Relaxed surfaces of In3S4 (I-43m)

Miller indices refer to the conventional cell with roughly a = 10.8 Å. A slab's termination, or an adsorbate's site, needn't be the most stable one. Unless it was free, the lattice is the bulk crystal's, which may come from another functional.

A (100) slab with H added as an adsorbate (1 H, 24 In and 32 S atoms), relaxed in RPBE with the first 28 atoms held:
57
Lattice="11.1256 0 0 0 11.1256 0 0 0 22.9237" pbc="T T F"
S 1.862 1.862 5.169
S 9.263 9.263 5.169
In 9.804 1.322 5.536
In 1.322 9.804 5.536
S 6.812 1.226 5.786
S 9.899 4.314 5.786
S 1.226 6.812 5.786
S 4.314 9.899 5.786
In 4.227 1.583 6.047
In 1.583 4.227 6.047
In 9.543 6.898 6.047
In 6.898 9.543 6.047
S 4.242 4.242 6.311
S 6.883 6.883 6.311
In 7.026 1.405 8.346
In 9.72 4.1 8.346
In 1.405 7.026 8.346
In 4.1 9.72 8.346
S 4.438 1.372 8.719
S 9.506 1.619 8.662
S 1.372 4.438 8.719
S 9.753 6.688 8.719
S 1.619 9.506 8.662
S 6.688 9.753 8.719
In 4.143 4.143 8.801
In 6.983 6.983 8.801
S 6.946 4.18 9.054
S 4.18 6.946 9.054
S 4.135 4.172 11.392
S 6.968 6.971 11.405
In 4.232 7.008 11.627
In 6.907 4.126 11.655
S 4.387 9.76 11.735
S 6.707 1.355 11.757
S 1.587 1.571 11.789
S 1.378 6.744 11.837
S 9.723 4.382 11.902
In 4.085 1.356 12.026
In 1.386 4.089 11.97
S 9.587 9.433 12.088
In 7.046 9.696 12.088
In 9.824 6.959 12.277
S 4.388 6.971 14.14
S 6.608 4.19 14.22
In 6.818 1.509 14.422
In 1.804 6.921 14.42
In 4.217 9.613 14.393
In 9.108 4.221 14.497
S 4.219 1.204 14.629
In 1.134 1.091 14.74
H 3.033 4.073 14.746
S 6.793 9.93 14.701
S 1.705 4.345 14.791
S 10.065 6.546 14.859
In 9.701 9.617 15.132
S 9.155 1.902 15.386
S 1.902 9.225 15.39

A (100) slab (24 In and 32 S atoms), relaxed in RPBE with the first 28 atoms held:
56
Lattice="11.1256 0 0 0 11.1256 0 0 0 22.9237" pbc="T T F"
S 1.862 1.862 5.169
S 9.263 9.263 5.169
In 9.804 1.322 5.536
In 1.322 9.804 5.536
S 6.812 1.226 5.786
S 9.899 4.314 5.786
S 1.226 6.812 5.786
S 4.314 9.899 5.786
In 4.227 1.583 6.047
In 1.583 4.227 6.047
In 9.543 6.898 6.047
In 6.898 9.543 6.047
S 4.242 4.242 6.311
S 6.883 6.883 6.311
In 7.026 1.405 8.346
In 9.72 4.1 8.346
In 1.405 7.026 8.346
In 4.1 9.72 8.346
S 4.438 1.372 8.719
S 9.506 1.619 8.662
S 1.372 4.438 8.719
S 9.753 6.688 8.719
S 1.619 9.506 8.662
S 6.688 9.753 8.719
In 4.143 4.143 8.801
In 6.983 6.983 8.801
S 6.946 4.18 9.054
S 4.18 6.946 9.054
S 4.182 4.178 11.371
S 6.946 6.945 11.369
In 7.025 4.107 11.621
In 4.182 6.947 11.623
S 6.698 1.366 11.703
S 9.764 4.421 11.701
S 1.381 6.68 11.706
S 4.447 9.75 11.707
S 1.634 1.609 11.754
S 9.52 9.489 11.767
In 4.111 1.36 12.071
In 1.45 4.091 12.074
In 9.759 7.008 12.068
In 7.039 9.689 12.078
S 6.902 4.229 14.108
S 4.248 6.881 14.113
In 6.911 1.568 14.379
In 9.564 4.212 14.377
In 1.589 6.889 14.375
In 4.233 9.54 14.38
S 4.318 1.213 14.634
S 1.252 4.3 14.63
S 9.917 6.795 14.635
S 6.821 9.892 14.636
In 1.32 1.296 14.873
In 9.804 9.779 14.912
S 9.281 1.85 15.26
S 1.869 9.255 15.261

A (100) slab with OH added as an adsorbate (1 H, 24 In, 1 O and 32 S atoms), relaxed in RPBE with the first 28 atoms held:
58
Lattice="11.1256 0 0 0 11.1256 0 0 0 22.9237" pbc="T T F"
S 1.862 1.862 5.169
S 9.263 9.263 5.169
In 9.804 1.322 5.536
In 1.322 9.804 5.536
S 6.812 1.226 5.786
S 9.899 4.314 5.786
S 1.226 6.812 5.786
S 4.314 9.899 5.786
In 4.227 1.583 6.047
In 1.583 4.227 6.047
In 9.543 6.898 6.047
In 6.898 9.543 6.047
S 4.242 4.242 6.311
S 6.883 6.883 6.311
In 7.026 1.405 8.346
In 9.72 4.1 8.346
In 1.405 7.026 8.346
In 4.1 9.72 8.346
S 4.438 1.372 8.719
S 9.506 1.619 8.662
S 1.372 4.438 8.719
S 9.753 6.688 8.719
S 1.619 9.506 8.662
S 6.688 9.753 8.719
In 4.143 4.143 8.801
In 6.983 6.983 8.801
S 6.946 4.18 9.054
S 4.18 6.946 9.054
S 6.995 6.986 11.41
S 9.59 9.602 11.396
S 4.178 4.285 11.456
S 1.637 1.621 11.562
S 9.783 4.336 11.638
S 1.327 6.702 11.603
S 6.547 1.329 11.694
In 6.984 4.066 11.734
In 4.026 6.971 11.656
S 4.355 9.664 11.712
In 6.992 9.68 11.812
In 9.666 7 11.86
In 1.492 4.072 12.003
In 3.962 1.175 12.179
In 10.326 9.963 13.812
In 9.819 3.515 14.111
In 1.321 7.037 14.217
In 6.96 1.204 14.299
S 3.956 6.925 14.253
S 9.882 7.438 14.395
S 7.008 9.695 14.391
S 7.347 3.817 14.484
In 4.434 9.488 14.536
S 1.021 4.363 14.613
S 4.375 1.068 14.716
S 1.535 9.59 14.704
S 9.519 1.041 14.843
O 4.191 9.586 16.698
In 2.482 0.029 17.086
H 4.078 8.7 17.085
